Relaxed structures: Ia-3d Gd3Ga5O12(110) on F-43m InAs(110)

1 cell of Gd3Ga5O12(110) on 4 of InAs(110), with [1-11] along [1-1-1]; the film is strained by −1.2% and −1.2% in the plane and +1.0% along its normal. The learned potential PET-MAD placed the film on the substrate, for up to three pairs of terminations. DFT then relaxed up to 6 Å on each side of the interface, with the rest of the substrate held and the rest of the film rigid, and the same atoms of each slab alone.

The interface (44 As, 50 Ga, 30 Gd, 44 In and 120 O atoms), relaxed in r2SCAN+rVV10:
288
Lattice="8.6093 6.0877 0 -8.6093 6.0877 0 0 0 60.48" pbc="T T F"
As -2.147 1.722 7.528
As 2.158 1.722 7.528
As -2.147 7.81 7.528
As 2.158 7.81 7.528
In 0.003 0.433 8.261
In -4.302 6.521 8.261
In 0.003 6.521 8.261
In 4.307 6.521 8.261
In -2.143 3.034 9.84
In 2.162 3.034 9.84
In -2.143 9.122 9.84
In 2.162 9.122 9.84
As -4.296 4.554 9.962
As 0.009 4.555 9.962
As 4.314 4.554 9.962
As 0.009 10.642 9.962
In 0.003 0.021 12.114
As -2.148 1.553 12.055
As 2.156 1.553 12.055
In -4.301 6.109 12.114
In 0.003 6.109 12.114
In 4.308 6.109 12.114
As -2.148 7.641 12.055
As 2.156 7.641 12.055
In -2.152 3.044 14.232
In 2.152 3.044 14.232
As -4.305 4.566 14.232
As 0 4.566 14.232
As 4.305 4.566 14.232
In -2.152 9.132 14.232
In 2.152 9.132 14.232
As 0 10.653 14.232
In 0 0 16.384
As -2.152 1.522 16.384
As 2.152 1.522 16.384
In -4.305 6.088 16.384
In 0 6.088 16.384
In 4.305 6.088 16.384
As -2.152 7.61 16.384
As 2.152 7.61 16.384
In -2.152 3.044 18.536
In 2.152 3.044 18.536
As -4.305 4.566 18.536
As 0 4.566 18.536
As 4.305 4.566 18.536
In -2.152 9.132 18.536
In 2.152 9.132 18.536
As 0 10.653 18.536
In 0 0 20.689
As -2.152 1.522 20.689
As 2.152 1.522 20.689
In -4.305 6.088 20.689
In 0 6.088 20.689
In 4.305 6.088 20.689
As -2.152 7.61 20.689
As 2.152 7.61 20.689
In -2.152 3.044 22.841
In 2.152 3.044 22.841
As -4.305 4.566 22.841
As 0 4.566 22.841
As 4.305 4.566 22.841
In -2.152 9.132 22.841
In 2.152 9.132 22.841
As 0 10.653 22.841
As 6.299 7.446 24.8
As -6.492 7.529 24.941
In -4.263 6.124 24.972
In -0.042 6.129 24.983
In 8.531 6.074 25.045
As 2.083 7.698 25.009
In 4.128 5.954 25.08
As -2.151 7.721 25.081
In -2.315 2.885 26.881
As -0.109 4.295 26.893
In 2.164 9.441 27.049
In 2.047 2.776 27.186
As -4.237 4.692 27.187
As 4.029 4.524 27.288
In -2.329 9.296 27.255
As -0.541 11.244 27.641
As 1.869 7.458 28.628
As 6.842 7.162 28.704
In -0.359 5.908 28.859
In 4.305 6.531 29.196
As -2.172 7.622 29.306
As -6.532 7.41 29.375
In -4.294 6.055 29.519
In 0.317 11.703 30.29
O 3.095 5.172 30.543
O 0.349 5.355 30.836
Ga 1.806 6.604 30.853
Gd 1.651 3.553 31.112
O 4.675 7.189 31.325
O 7.046 5.578 31.366
Ga -3.818 4.886 31.743
Ga -1.882 7.965 31.739
O -2.128 4.125 31.829
O -3.602 8.62 31.917
Gd -1.943 1.848 31.974
Gd 4.911 4.856 31.996
O 1.063 11.398 32.157
O -0.628 9.138 32.315
O -4.997 3.644 32.361
O 1.903 7.464 32.371
O 0.082 3.018 32.62
O 2.947 3.609 32.857
Ga -0.779 4.869 32.93
O -1.426 6.672 33.03
Ga 3.631 7.95 32.95
Ga -0.621 10.94 32.989
O -4.206 6.119 33.186
Ga -4.825 7.932 33.175
O 3.936 6.061 33.701
O 7.664 6.744 33.715
O 5.402 8.229 33.826
O 6.207 4.537 33.865
Gd -6.062 4.842 33.921
Ga 0.413 1.832 34.036
O 0.809 5.451 33.964
O -6.466 7.29 33.994
Gd 0.383 7.943 33.984
Ga 2.569 4.931 34.116
O 2.605 8.601 34.562
O 0.358 10.285 34.554
O -1.502 4.507 34.725
O -4.134 8.279 34.885
Ga -2.859 3.341 35.18
Gd -2.83 6.366 35.187
Gd 5.793 6.393 35.218
Ga -2.749 9.441 35.22
O -4.169 4.535 35.592
O -1.46 8.212 35.574
O 0.356 2.489 35.769
O 2.588 4.225 35.811
Gd 0.39 4.867 36.249
Gd 2.536 1.813 36.283
O -6.499 5.558 36.272
O 0.854 7.217 36.273
Ga 2.549 7.922 36.254
Ga 0.417 10.96 36.26
O -2.448 2.184 36.544
O 5.404 4.509 36.544
O 7.683 6.102 36.628
O 3.881 6.681 36.626
O -1.378 6.084 37.137
O -4.275 6.697 37.139
Ga -0.676 1.827 37.367
Ga -4.979 4.869 37.368
Ga 3.63 4.87 37.366
Ga -0.676 7.913 37.366
O 2.926 9.127 37.598
O 0.03 9.742 37.595
O 3.378 3.058 38.106
O -0.422 3.638 38.106
O 1.098 1.465 38.192
O 1.857 5.229 38.191
O -3.449 4.193 38.438
O -2.206 8.589 38.437
Ga -1.742 4.873 38.479
Gd 6.862 4.869 38.47
Ga -3.913 7.909 38.481
Gd 4.701 7.911 38.47
O 4.694 5.524 38.928
O 6.872 7.256 38.928
O -5.783 5.208 39.162
O 0.128 7.574 39.16
Gd 1.479 3.346 39.565
Ga -7.129 6.394 39.568
Ga 1.471 6.386 39.569
Gd 1.479 9.435 39.565
O 2.806 7.583 39.977
O 0.148 11.283 39.977
O -1.735 5.544 40.205
O -3.919 7.238 40.207
Ga -1.745 1.823 40.658
O -3.454 2.501 40.697
Gd -3.907 4.865 40.664
Ga 4.7 4.869 40.658
Gd -1.745 7.914 40.664
O -2.201 10.277 40.695
O 1.846 1.474 40.945
O 1.108 5.217 40.946
O -0.416 3.05 41.028
O 3.369 3.644 41.029
O 0.045 9.133 41.542
O 2.909 9.733 41.54
Ga -0.674 4.867 41.768
Ga -4.979 7.912 41.767
Ga 3.629 7.911 41.768
Ga -0.676 10.956 41.767
O 4.351 6.09 41.993
O 7.212 6.689 41.995
O -4.721 6.094 42.506
O -0.935 6.686 42.506
O -2.46 4.519 42.588
O -3.196 8.262 42.59
O -7.758 5.545 42.838
O 2.103 7.232 42.838
Gd 0.397 1.821 42.87
Ga -6.049 4.866 42.876
Gd 2.559 4.87 42.871
Ga 0.395 7.913 42.877
O 2.57 2.501 43.329
O 0.385 4.193 43.329
O 4.45 8.241 43.558
O -1.496 10.628 43.559
Ga -2.824 3.351 43.966
Gd -2.828 6.391 43.969
Gd 5.781 6.391 43.969
Ga -2.829 9.43 43.966
O -1.481 2.163 44.373
O 4.435 4.529 44.376
O 0.391 8.568 44.608
O 2.567 10.3 44.607
O 0.855 1.149 45.097
Ga 2.561 1.83 45.055
Ga 0.392 4.865 45.054
O 2.1 5.544 45.097
Gd 2.558 7.912 45.064
Gd 0.397 10.956 45.065
O -3.206 4.509 45.344
O -2.448 8.272 45.344
O -0.926 6.102 45.428
O -4.728 6.681 45.427
O 7.231 6.084 45.938
O 4.334 6.697 45.94
Ga -0.676 1.825 46.167
Ga -4.979 4.87 46.167
Ga 3.63 4.869 46.169
Ga -0.676 7.914 46.168
O 2.926 3.04 46.398
O 0.03 3.654 46.395
O 3.378 9.146 46.906
O -0.422 9.725 46.907
O -6.753 5.229 46.992
O 1.098 7.553 46.992
O -2.212 2.525 47.263
O 5.176 4.179 47.265
Gd -1.754 4.873 47.275
Ga 6.884 4.889 47.309
Gd -3.863 7.899 47.26
Ga 4.692 7.919 47.272
O -3.909 5.542 47.738
O -1.71 7.236 47.73
O 0.107 1.528 47.949
O 2.832 5.179 47.949
Gd 1.489 3.342 48.277
Ga -7.186 6.401 48.291
Ga 1.524 6.411 48.356
Gd 1.451 9.429 48.359
O 0.209 5.161 48.692
O -5.813 7.573 48.659
O 6.878 5.597 49.016
O 4.62 7.227 48.954
Gd 4.652 4.89 49.402
Gd -1.866 1.922 49.501
O -2.13 4.265 49.527
Ga -3.871 4.902 49.506
Ga -1.703 7.823 49.5
O -3.43 8.501 49.543
O 1.804 7.6 49.698
O 3.343 9.795 49.745
O 1.051 11.398 49.705
O -0.472 9.157 49.827
O 0.071 3.023 50.302
O 2.967 3.541 50.344
Ga -5.054 7.769 50.394
Ga -0.388 4.952 50.494
Ga 3.489 7.993 50.602
Ga -0.713 10.958 50.569
O -1.084 6.64 50.736
O -4.39 6.072 50.805
O 3.716 6.113 51.203
O 6.072 4.688 51.3
O 5.312 8.219 51.296
O -0.974 0.708 51.426
Ga 0.551 1.682 51.406
Gd -6.234 4.784 51.531
Ga 2.656 4.679 51.816
O -6.422 7.258 51.764
Gd 0.275 8.155 51.823
O 0.931 5.224 51.866
O 0.33 10.404 52.027
O 2.466 8.716 52.069
Gd 5.514 6.495 52.375
Ga -3.001 9.47 52.585
O -1.685 8.418 52.951
O 4.035 4.181 53.079

The strained slab of Ia-3d Gd3Ga5O12(110) alone (50 Ga, 30 Gd and 120 O atoms), relaxed in r2SCAN+rVV10:
200
Lattice="8.6093 6.0877 0 -8.6093 6.0877 0 0 0 35.84" pbc="T T F"
O 2.816 5.045 6.553
Gd 1.523 3.362 7.279
Ga 1.747 6.305 7.269
O 0.311 5.169 7.378
O 6.727 5.78 7.553
O 4.448 7.324 7.628
O -2.197 4.235 7.905
O -3.764 8.588 7.864
Gd 4.704 5.104 7.967
Gd -2.117 1.839 8.162
O 1.7 7.686 8.311
Ga -2.072 8.21 8.282
O -5.28 3.844 8.437
Ga -3.788 4.782 8.386
O -0.688 9.299 8.405
O -0.022 2.958 8.768
O -7.816 6.038 8.763
O 2.836 3.655 8.955
Ga -0.745 4.915 9.03
Ga -0.812 11.163 8.971
Ga 3.451 8.085 9.055
O -1.516 6.767 9.233
O -4.269 6.225 9.354
Ga -4.878 8.062 9.362
O 3.743 6.142 9.845
O 6.009 4.539 9.905
O 7.317 6.873 9.982
O 5.183 8.431 9.97
Ga 0.355 1.596 10.054
Gd -6.305 5.029 10.106
O 0.749 5.543 10.146
Gd 0.3 8.048 10.169
Ga 2.481 4.933 10.288
O -6.411 7.453 10.274
O 2.459 8.671 10.678
O 0.186 10.332 10.696
O -1.604 4.598 10.82
O -4.138 8.355 11.025
Gd 5.612 6.45 11.342
Ga -2.927 3.415 11.364
Gd -2.917 6.439 11.426
Ga -2.787 9.545 11.358
O -1.527 8.287 11.735
O -4.259 4.609 11.759
O 0.246 2.462 11.857
O 2.485 4.249 11.979
Gd 0.279 4.874 12.374
O -6.626 5.596 12.425
O 0.758 7.263 12.423
Ga 2.45 7.978 12.392
Ga 0.278 11 12.404
Gd 2.399 1.88 12.468
O -2.555 2.232 12.699
O 5.297 4.557 12.699
O 7.576 6.15 12.783
O 3.774 6.729 12.782
O -1.485 6.132 13.293
O -4.382 6.745 13.295
Ga -0.782 1.875 13.523
Ga -5.086 4.917 13.524
Ga 3.523 4.918 13.522
Ga -0.783 7.961 13.522
O 2.819 9.175 13.753
O -0.077 9.79 13.75
O 0.991 1.513 14.347
O 3.272 3.106 14.261
O -0.529 3.686 14.262
O 1.75 5.277 14.347
O -3.556 4.241 14.594
Ga -1.849 4.921 14.635
Gd 6.755 4.917 14.625
Ga -4.02 7.957 14.636
Gd 4.594 7.96 14.626
O -2.313 8.637 14.592
O 4.588 5.573 15.084
O 6.765 7.305 15.084
O -5.89 5.256 15.318
O 0.021 7.622 15.315
Gd 1.372 3.395 15.721
Ga -7.236 6.442 15.724
Ga 1.364 6.434 15.725
Gd 1.372 9.483 15.721
O 2.699 7.631 16.132
O 0.041 11.331 16.133
O -1.842 5.592 16.36
O -4.026 7.286 16.362
Ga -1.851 1.871 16.814
Gd -4.014 4.914 16.82
Ga 4.594 4.917 16.814
Gd -1.852 7.962 16.82
O -3.561 2.549 16.852
O -2.308 10.325 16.851
O 1.739 1.522 17.101
O 1.001 5.265 17.101
O -0.523 3.098 17.184
O 3.263 3.692 17.185
O -0.062 9.181 17.698
O 2.802 9.781 17.696
Ga -0.781 4.916 17.923
Ga -5.086 7.96 17.923
Ga 3.522 7.959 17.923
Ga -0.783 11.004 17.923
O 4.244 6.138 18.148
O 7.105 6.737 18.15
O -2.567 4.567 18.744
O -4.827 6.142 18.662
O -1.042 6.734 18.662
O -3.303 8.31 18.745
Gd 0.29 1.869 19.026
Ga -6.156 4.914 19.032
Gd 2.452 4.918 19.026
O -7.865 5.593 18.994
O 1.997 7.28 18.994
Ga 0.288 7.961 19.033
O 2.463 2.549 19.485
O 0.279 4.241 19.485
O 4.343 8.289 19.714
O -1.603 10.676 19.714
Ga -2.931 3.399 20.121
Gd -2.935 6.439 20.125
Gd 5.674 6.439 20.125
Ga -2.936 9.478 20.122
O -1.588 2.212 20.528
O 4.329 4.577 20.532
O 0.284 8.616 20.763
O 2.46 10.348 20.762
Ga 2.454 1.878 21.211
Ga 0.285 4.913 21.21
Gd 2.451 7.96 21.22
Gd 0.29 11.004 21.22
O 0.748 1.197 21.253
O 1.993 5.592 21.253
O -3.312 4.558 21.5
O -2.555 8.32 21.5
O -1.033 6.15 21.584
O -4.835 6.729 21.582
O 7.124 6.132 22.093
O 4.227 6.745 22.095
Ga -0.783 1.873 22.322
Ga -5.086 4.918 22.322
Ga 3.523 4.917 22.324
Ga -0.782 7.962 22.323
O 2.819 3.088 22.554
O -0.077 3.702 22.551
O -6.86 5.277 23.147
O 0.991 7.601 23.148
O 3.272 9.194 23.062
O -0.529 9.774 23.062
O -2.318 2.573 23.418
O 5.069 4.227 23.421
Gd -1.861 4.921 23.43
Gd -3.97 7.947 23.416
Ga 4.585 7.967 23.428
Ga 6.777 4.937 23.465
O -4.016 5.59 23.893
O -1.817 7.284 23.886
O 0 1.576 24.104
O 2.725 5.228 24.105
Gd 1.382 3.39 24.432
Ga -7.293 6.449 24.446
Ga 1.417 6.459 24.512
Gd 1.344 9.477 24.515
O 0.102 5.209 24.847
O -5.92 7.621 24.814
O 4.513 7.275 25.11
O 6.771 5.646 25.172
Gd 4.545 4.938 25.558
Gd -1.973 1.97 25.656
O -2.237 4.313 25.683
Ga -3.978 4.95 25.661
Ga -1.81 7.871 25.656
O -3.537 8.549 25.699
O 1.697 7.648 25.853
O 3.236 9.843 25.9
O 0.944 11.446 25.861
O -0.579 9.205 25.982
O -0.036 3.071 26.458
O 2.86 3.589 26.5
Ga -5.16 7.817 26.549
Ga -0.494 5 26.649
Ga -0.82 11.006 26.724
Ga 3.382 8.041 26.758
O -1.191 6.688 26.892
O -4.497 6.12 26.96
O 3.609 6.161 27.358
O 5.965 4.736 27.456
O 5.206 8.268 27.451
Ga 0.444 1.73 27.562
O 7.529 6.844 27.582
Gd -6.341 4.832 27.687
O -6.529 7.306 27.92
Ga 2.549 4.727 27.972
O 0.824 5.273 28.021
Gd 0.168 8.203 27.979
O 2.359 8.764 28.224
O 0.223 10.452 28.182
Gd 5.407 6.543 28.53
Ga -3.108 9.519 28.74
O -1.792 8.466 29.106
O 3.928 4.229 29.234
